Relaxed structures from a DFT study of Sb on Si's site at the 90° Shockley partial in Si (Fd-3m)

They can include metastable forms and reference structures, such as a clean host or a free molecule. Learned potentials proposed many of the starting structures, and made any amorphous part.

The defect in the dipole's cell (SbSi575, charge -1), relaxed in r2SCAN:
576
Lattice="18.8602 -18.9094 0.0129 21.0645 18.9094 -0.0214 0 0 15.3992" pbc="T T T"
Si 19.649 -16.151 0.017
Si 21.836 -15.346 0.019
Si 21.74 -12.989 0.013
Si 17.299 -12.196 0.016
Si 23.926 -12.159 0.012
Si 10.546 -9.832 0.007
Si 17.26 -9.832 0.011
Si 23.895 -9.817 0.008
Si 19.484 -9.05 0.011
Si 19.51 -6.691 0.011
Si 26.117 -6.695 0.001
Si 8.265 -5.875 0.009
Si 15.068 -5.892 0.005
Si 21.734 -5.901 0.008
Si 28.332 -5.931 0.023
Si 28.368 -3.584 0.03
Si 15.17 -3.53 0.005
Si 21.833 -3.545 0.008
Si 3.685 -2.757 0.02
Si 17.436 -2.755 0.005
Si 24.063 -2.752 0
Si 17.748 -0.41 0.013
Si 1.087 0.395 0.028
Si 19.979 0.4 -0.006
Si 20.275 2.745 0.006
Si 7.349 2.793 0.001
Si 13.759 2.89 0.017
Si 29.28 3.445 0.006
Si 22.519 3.547 0.005
Si 15.97 3.598 0.007
Si 36.279 3.563 -0.009
Si 29.355 5.842 0.023
Si 16.028 5.934 0.01
Si 22.631 5.903 0.004
Si 18.239 6.705 0.003
Si 24.87 6.684 0.005
Si 24.903 9.05 0.003
Si 11.645 9.061 -0.009
Si 18.256 9.051 0.005
Si 13.853 9.821 0.026
Si 20.465 9.845 -0.001
Si 27.135 9.836 0.013
Si 20.428 12.2 -0.004
Si 27.111 12.211 0.001
Si 16.02 12.937 -0.01
Si 22.636 12.993 -0.005
Si 22.542 15.352 -0.008
Si 18.11 16.116 -0.012
Si 3.354 -0.398 0.08
Si 7.638 0.43 0.072
Si 13.824 12.155 0.059
Si 30.587 -2.858 0.16
Si 13.362 0.607 0.262
Si 31.121 -0.608 0.659
Si 11.148 0.616 1.255
Si 33.329 -0.6 1.66
Si 11.727 -3.423 1.806
Si 10.59 2.867 1.759
Si 16.337 -16.158 1.942
Si 18.535 -15.345 1.944
Si 18.424 -12.989 1.939
Si 25.028 -12.957 1.923
Si 13.935 -12.213 1.939
Si 20.631 -12.197 1.937
Si 13.904 -9.828 1.93
Si 20.592 -9.842 1.933
Si 27.186 -9.817 1.907
Si 29.406 -9.094 1.927
Si 9.428 -9.028 1.943
Si 16.142 -9.045 1.939
Si 22.799 -9.043 1.935
Si 29.395 -6.773 1.934
Si 16.168 -6.675 1.941
Si 22.818 -6.694 1.932
Si 9.439 -6.628 1.93
Si 18.41 -5.901 1.937
Si 25.032 -5.914 1.926
Si 11.688 -5.819 1.869
Si 25.109 -3.566 1.927
Si 4.841 -3.532 1.949
Si 18.513 -3.542 1.94
Si 33.743 -2.895 1.93
Si 14.059 -2.701 1.909
Si 20.756 -2.748 1.93
Si 27.556 -0.454 1.884
Si 21.046 -0.4 1.913
Si 23.307 0.395 1.863
Si 37.713 0.391 1.914
Si 23.624 2.74 1.92
Si 4.084 2.762 1.934
Si 16.986 2.751 1.937
Sb 32.697 3.378 1.918
Si 19.21 3.543 1.934
Si 25.906 3.499 1.915
Si 6.235 3.61 1.905
Si 12.726 3.726 1.922
Si 19.312 5.897 1.929
Si 25.991 5.872 1.921
Si 12.745 6.034 1.931
Si 32.725 6.003 1.922
Si 14.961 6.733 1.935
Si 21.535 6.696 1.928
Si 8.347 6.77 1.862
Si 28.27 9.037 1.938
Si 14.959 9.061 1.946
Si 21.566 9.055 1.927
Si 17.159 9.842 1.93
Si 23.79 9.847 1.926
Si 17.119 12.185 1.928
Si 23.763 12.212 1.924
Si 19.314 12.979 1.923
Si 25.986 13.011 1.927
Si 19.217 15.328 1.915
Si 21.401 16.139 1.916
Si 21.088 18.498 1.926
Si 31.59 -6.012 2.022
Si 27.324 -2.804 1.957
Si 7.064 -2.702 1.957
Si 14.545 -0.377 2.008
Si 4.486 0.415 2
Si 16.76 0.399 1.962
Si 30.143 2.586 2.035
Si 28.244 6.642 1.96
Si 31.567 -3.686 2.094
Si 6.799 -0.336 2.107
Si 29.75 0.277 2.325
Si 11.248 -0.342 3.463
Si 34.268 0.292 3.693
Si 9.479 3.684 3.694
Si 26.086 -9.068 3.84
Si 12.796 -6.623 3.825
Si 24.053 -2.759 3.849
Si 10.666 -2.646 3.753
Si 24.275 -0.408 3.825
Si 36.582 -0.434 3.79
Si 1.108 0.403 3.847
Si 26.487 0.369 3.783
Si 13.703 2.78 3.828
Si 22.53 3.542 3.846
Si 36.257 3.543 3.848
Si 22.641 5.902 3.848
Si 9.456 6.009 3.764
Si 24.882 6.688 3.845
Si 24.919 9.062 3.846
Si 20.42 12.19 3.849
Si 27.154 12.256 3.847
Si 22.626 12.984 3.846
Si 22.524 15.34 3.841
Si 18.113 16.13 3.84
Si 19.656 -16.148 3.87
Si 21.841 -15.341 3.87
Si 15.068 -13.001 3.868
Si 21.736 -12.991 3.863
Si 17.294 -12.209 3.862
Si 23.929 -12.192 3.858
Si 10.546 -9.837 3.872
Si 17.26 -9.845 3.86
Si 23.886 -9.849 3.856
Si 19.484 -9.059 3.859
Si 12.778 -9.018 3.85
Si 19.511 -6.7 3.857
Si 26.081 -6.74 3.851
Si 28.298 -6.041 3.856
Si 15.053 -5.866 3.864
Si 21.732 -5.904 3.856
Si 8.327 -5.797 3.865
Si 28.312 -3.734 3.866
Si 21.83 -3.551 3.852
Si 34.815 -3.614 3.881
Si 15.129 -3.494 3.87
Si 8.319 -3.383 3.854
Si 3.66 -2.766 3.864
Si 17.416 -2.743 3.866
Si 3.341 -0.405 3.87
Si 17.733 -0.399 3.922
Si 13.446 0.423 3.9
Si 19.997 0.395 3.873
Si 20.287 2.743 3.855
Si 26.954 2.698 3.886
Si 7.305 2.895 3.857
Si 15.92 3.549 3.857
Si 29.351 5.836 3.914
Si 16.006 5.901 3.859
Si 18.222 6.684 3.853
Si 31.589 6.678 3.887
Si 11.65 6.771 3.852
Si 18.246 9.034 3.851
Si 11.64 9.092 3.859
Si 13.86 9.813 3.878
Si 20.455 9.834 3.852
Si 27.155 9.865 3.856
Si 13.839 12.136 3.911
Si 16.019 12.951 3.861
Si 30.451 -2.878 4.03
Si 34.077 2.644 3.973
Si 29.271 3.44 4.022
Si 7.713 0.605 4.124
Si 29.882 -0.632 4.544
Si 9.919 0.608 5.123
Si 27.671 -0.614 5.53
Si 10.458 2.852 5.626
Si 11.718 -3.431 5.739
Si 33.404 -0.452 5.723
Si 37.704 0.39 5.71
Si 8.361 6.749 5.714
Si 21.109 18.506 5.744
Si 16.324 -16.158 5.802
Si 18.526 -15.354 5.798
Si 18.417 -12.996 5.792
Si 25.026 -12.943 5.796
Si 13.94 -12.2 5.79
Si 20.625 -12.205 5.789
Si 13.912 -9.826 5.773
Si 20.584 -9.85 5.787
Si 27.192 -9.828 5.76
Si 22.792 -9.057 5.78
Si 29.399 -9.067 5.795
Si 9.427 -9.028 5.798
Si 16.146 -9.048 5.783
Si 16.175 -6.682 5.779
Si 22.805 -6.711 5.782
Si 29.389 -6.745 5.803
Si 9.439 -6.633 5.789
Si 31.596 -6.009 5.846
Si 18.414 -5.907 5.781
Si 25.016 -5.94 5.776
Si 11.684 -5.825 5.764
Si 18.522 -3.552 5.78
Si 25.068 -3.605 5.779
Si 4.825 -3.549 5.78
Si 27.279 -2.897 5.771
Si 20.765 -2.752 5.78
Si 33.697 -2.811 5.789
Si 7.034 -2.705 5.771
Si 14.022 -2.695 5.819
Si 21.06 -0.407 5.792
Si 4.325 0.409 5.822
Si 16.6 0.406 5.845
Si 23.289 0.404 5.774
Si 16.974 2.745 5.785
Si 23.598 2.749 5.784
Si 4.087 2.773 5.783
Si 19.206 3.537 5.777
Si 25.859 3.534 5.789
Si 32.843 3.513 5.824
Si 6.244 3.632 5.8
Si 12.673 3.58 5.754
Si 12.713 5.926 5.762
Si 19.311 5.895 5.777
Si 25.979 5.896 5.78
Si 32.787 5.889 5.781
Si 14.927 6.69 5.784
Si 21.536 6.688 5.774
Si 28.229 6.674 5.814
Si 14.942 9.031 5.8
Si 21.566 9.047 5.774
Si 28.264 9.057 5.788
Si 17.151 9.812 5.776
Si 23.79 9.836 5.773
Si 17.123 12.154 5.773
Si 23.758 12.2 5.769
Si 19.309 12.98 5.773
Si 25.978 12.996 5.77
Si 19.22 15.337 5.77
Si 21.407 16.143 5.767
Si 31.567 -3.687 5.901
Si 6.535 -0.371 5.883
Si 14.28 -0.336 5.946
Si 30.623 2.668 5.895
Si 31.219 0.36 6.173
Si 9.824 -0.369 7.31
Si 26.756 0.335 7.543
Si 10.417 -2.677 7.596
Si 24.439 -0.412 7.641
Si 34.513 0.365 7.602
Si 9.476 3.676 7.586
Si 9.448 5.999 7.641
Si 19.654 -16.15 7.723
Si 21.84 -15.345 7.721
Si 15.073 -12.995 7.718
Si 21.741 -12.989 7.714
Si 17.293 -12.2 7.717
Si 23.926 -12.158 7.712
Si 10.551 -9.857 7.717
Si 17.258 -9.837 7.713
Si 23.896 -9.817 7.708
Si 19.482 -9.052 7.711
Si 12.783 -9.046 7.699
Si 26.104 -9.035 7.686
Si 12.815 -6.664 7.675
Si 19.509 -6.693 7.711
Si 26.117 -6.695 7.701
Si 8.264 -5.874 7.712
Si 15.066 -5.895 7.706
Si 21.734 -5.901 7.708
Si 28.331 -5.931 7.724
Si 28.368 -3.585 7.732
Si 34.806 -3.642 7.688
Si 8.193 -3.502 7.699
Si 15.169 -3.532 7.705
Si 21.835 -3.544 7.709
Si 3.685 -2.757 7.72
Si 17.435 -2.756 7.705
Si 24.066 -2.751 7.701
Si 17.747 -0.411 7.713
Si 36.724 -0.416 7.664
Si 1.088 0.395 7.731
Si 19.978 0.399 7.694
Si 20.273 2.746 7.707
Si 27.019 2.693 7.666
Si 34.017 2.701 7.73
Si 7.35 2.793 7.7
Si 13.758 2.89 7.716
Si 29.323 3.437 7.749
Si 22.516 3.547 7.708
Si 36.227 3.55 7.707
Si 15.969 3.598 7.706
Si 29.365 5.833 7.722
Si 16.027 5.934 7.709
Si 22.631 5.903 7.704
Si 11.654 6.738 7.683
Si 18.239 6.705 7.702
Si 24.871 6.684 7.707
Si 31.605 6.652 7.702
Si 24.902 9.049 7.703
Si 11.645 9.06 7.691
Si 18.256 9.051 7.704
Si 13.853 9.82 7.726
Si 20.464 9.845 7.699
Si 27.135 9.835 7.715
Si 20.427 12.2 7.697
Si 27.111 12.21 7.701
Si 16.021 12.933 7.69
Si 22.636 12.994 7.695
Si 22.541 15.352 7.693
Si 18.102 16.128 7.689
Si 3.355 -0.398 7.781
Si 7.638 0.431 7.771
Si 13.825 12.153 7.759
Si 30.585 -2.858 7.859
Si 13.361 0.607 7.961
Si 31.123 -0.613 8.363
Si 11.148 0.616 8.955
Si 33.33 -0.612 9.358
Si 11.726 -3.424 9.505
Si 10.59 2.867 9.459
Si 16.329 -16.149 9.641
Si 18.53 -15.344 9.644
Si 18.425 -12.988 9.638
Si 25.029 -12.957 9.623
Si 13.894 -12.25 9.638
Si 20.632 -12.196 9.636
Si 13.892 -9.858 9.629
Si 20.593 -9.841 9.633
Si 27.186 -9.818 9.607
Si 16.129 -9.06 9.639
Si 29.405 -9.096 9.626
Si 9.432 -9.035 9.642
Si 22.801 -9.04 9.634
Si 29.394 -6.776 9.634
Si 16.163 -6.686 9.641
Si 22.823 -6.69 9.632
Si 9.44 -6.633 9.63
Si 18.405 -5.906 9.637
Si 25.037 -5.907 9.626
Si 11.687 -5.821 9.569
Si 25.121 -3.555 9.627
Si 4.841 -3.532 9.649
Si 18.511 -3.546 9.64
Si 33.74 -2.902 9.628
Si 14.058 -2.702 9.608
Si 20.755 -2.749 9.63
Si 21.045 -0.401 9.613
Si 27.594 -0.427 9.586
Si 23.307 0.395 9.563
Si 37.71 0.399 9.614
Si 23.628 2.739 9.619
Si 4.088 2.762 9.633
Si 16.982 2.751 9.637
Si 32.722 3.391 9.627
Si 19.206 3.544 9.633
Si 25.914 3.496 9.615
Si 6.239 3.611 9.605
Si 12.726 3.726 9.621
Si 32.722 5.805 9.62
Si 19.311 5.898 9.629
Si 25.996 5.87 9.621
Si 12.744 6.034 9.63
Si 14.961 6.733 9.635
Si 21.534 6.696 9.628
Si 8.348 6.769 9.562
Si 28.272 9.032 9.637
Si 14.959 9.061 9.646
Si 21.565 9.055 9.626
Si 17.16 9.841 9.629
Si 23.788 9.848 9.625
Si 17.12 12.183 9.627
Si 23.762 12.212 9.623
Si 19.312 12.984 9.622
Si 25.985 13.011 9.626
Si 19.212 15.335 9.614
Si 21.398 16.141 9.615
Si 21.084 18.5 9.625
Si 31.589 -6.015 9.721
Si 27.338 -2.784 9.658
Si 7.064 -2.701 9.656
Si 14.543 -0.378 9.707
Si 4.487 0.415 9.7
Si 16.758 0.398 9.661
Si 30.376 2.644 9.731
Si 28.251 6.635 9.66
Si 31.565 -3.69 9.792
Si 6.8 -0.335 9.807
Si 29.791 0.34 10.021
Si 11.247 -0.341 11.162
Si 34.248 0.33 11.372
Si 9.48 3.684 11.394
Si 26.087 -9.066 11.539
Si 12.775 -9.025 11.544
Si 12.794 -6.629 11.523
Si 24.056 -2.756 11.547
Si 10.666 -2.646 11.453
Si 24.281 -0.405 11.523
Si 36.564 -0.422 11.483
Si 1.109 0.403 11.544
Si 26.494 0.375 11.476
Si 33.987 2.699 11.507
Si 13.701 2.78 11.528
Si 22.527 3.542 11.541
Si 36.211 3.533 11.532
Si 22.64 5.903 11.547
Si 9.456 6.009 11.464
Si 31.604 6.644 11.55
Si 24.883 6.688 11.542
Si 24.919 9.062 11.544
Si 20.419 12.19 11.546
Si 27.154 12.255 11.546
Si 22.625 12.984 11.546
Si 22.524 15.34 11.539
Si 18.106 16.14 11.538
Si 19.661 -16.147 11.563
Si 21.844 -15.339 11.567
Si 15.065 -13.01 11.554
Si 21.738 -12.989 11.561
Si 17.288 -12.212 11.56
Si 23.93 -12.191 11.557
Si 10.551 -9.863 11.561
Si 17.259 -9.848 11.558
Si 23.888 -9.848 11.555
Si 19.482 -9.059 11.558
Si 19.511 -6.701 11.556
Si 26.083 -6.738 11.55
Si 28.299 -6.039 11.554
Si 15.051 -5.869 11.563
Si 21.733 -5.903 11.555
Si 8.326 -5.796 11.561
Si 28.316 -3.731 11.563
Si 34.814 -3.62 11.576
Si 15.128 -3.496 11.569
Si 21.832 -3.55 11.551
Si 8.318 -3.383 11.553
Si 3.66 -2.766 11.563
Si 17.415 -2.744 11.565
Si 3.342 -0.406 11.569
Si 17.732 -0.399 11.621
Si 13.445 0.423 11.599
Si 19.995 0.395 11.572
Si 20.284 2.743 11.553
Si 26.982 2.699 11.575
Si 7.306 2.895 11.557
Si 15.919 3.549 11.558
Si 29.36 5.827 11.614
Si 16.006 5.901 11.559
Si 18.221 6.684 11.553
Si 11.65 6.771 11.552
Si 18.246 9.034 11.551
Si 11.64 9.091 11.559
Si 13.86 9.812 11.578
Si 20.454 9.835 11.551
Si 27.155 9.864 11.553
Si 13.838 12.135 11.61
Si 16.019 12.948 11.561
Si 30.452 -2.872 11.726
Si 29.313 3.429 11.675
Si 7.713 0.605 11.824
Si 29.89 -0.621 12.228
Si 9.919 0.608 12.823
Si 27.677 -0.611 13.221
Si 10.457 2.852 13.327
Si 11.717 -3.431 13.438
Si 33.4 -0.453 13.397
Si 37.704 0.389 13.399
Si 32.842 3.513 13.443
Si 8.361 6.749 13.414
Si 21.11 18.506 13.44
Si 16.325 -16.158 13.468
Si 18.528 -15.353 13.485
Si 18.417 -12.995 13.487
Si 25.026 -12.943 13.496
Si 13.94 -12.2 13.476
Si 20.625 -12.204 13.488
Si 13.912 -9.825 13.468
Si 20.585 -9.849 13.485
Si 27.192 -9.828 13.459
Si 22.792 -9.056 13.479
Si 29.399 -9.067 13.494
Si 9.427 -9.028 13.479
Si 16.146 -9.047 13.48
Si 16.175 -6.682 13.477
Si 22.806 -6.71 13.481
Si 29.389 -6.745 13.502
Si 9.438 -6.633 13.482
Si 31.595 -6.007 13.544
Si 18.415 -5.907 13.48
Si 25.017 -5.939 13.475
Si 11.683 -5.826 13.461
Si 18.522 -3.551 13.479
Si 25.071 -3.603 13.478
Si 4.825 -3.549 13.479
Si 27.282 -2.894 13.467
Si 20.765 -2.752 13.478
Si 33.695 -2.812 13.478
Si 7.034 -2.705 13.47
Si 14.022 -2.695 13.518
Si 21.061 -0.407 13.49
Si 4.325 0.409 13.521
Si 16.6 0.406 13.545
Si 23.29 0.405 13.47
Si 16.974 2.745 13.484
Si 4.087 2.773 13.482
Si 23.597 2.75 13.475
Si 19.206 3.537 13.476
Si 25.858 3.534 13.468
Si 6.244 3.632 13.5
Si 12.673 3.58 13.454
Si 12.713 5.926 13.462
Si 19.31 5.895 13.476
Si 25.978 5.896 13.478
Si 32.787 5.89 13.467
Si 14.927 6.69 13.484
Si 21.536 6.688 13.473
Si 28.228 6.674 13.504
Si 14.942 9.031 13.5
Si 21.566 9.047 13.473
Si 28.264 9.057 13.485
Si 17.15 9.812 13.477
Si 23.79 9.836 13.471
Si 17.122 12.154 13.473
Si 23.758 12.2 13.467
Si 19.309 12.98 13.47
Si 25.978 12.996 13.469
Si 19.22 15.336 13.461
Si 21.407 16.143 13.465
Si 31.565 -3.685 13.598
Si 6.534 -0.371 13.583
Si 14.28 -0.336 13.645
Si 30.624 2.668 13.582
Si 31.218 0.362 13.87
Si 9.824 -0.369 15.01
Si 26.751 0.33 15.234
Si 10.418 -2.677 15.296
Si 24.434 -0.414 15.338
Si 34.531 0.316 15.278
Si 34.12 2.65 15.251
Si 9.475 3.676 15.287
Si 9.448 5.999 15.341
Si 15.076 -12.984 15.405
Si 12.785 -9.04 15.393
Si 26.104 -9.036 15.385
Si 12.816 -6.659 15.373
Si 34.805 -3.636 15.384
Si 8.194 -3.503 15.398
Si 36.744 -0.432 15.357
Si 26.989 2.692 15.354
Si 11.654 6.738 15.382
Si 31.589 6.685 15.366
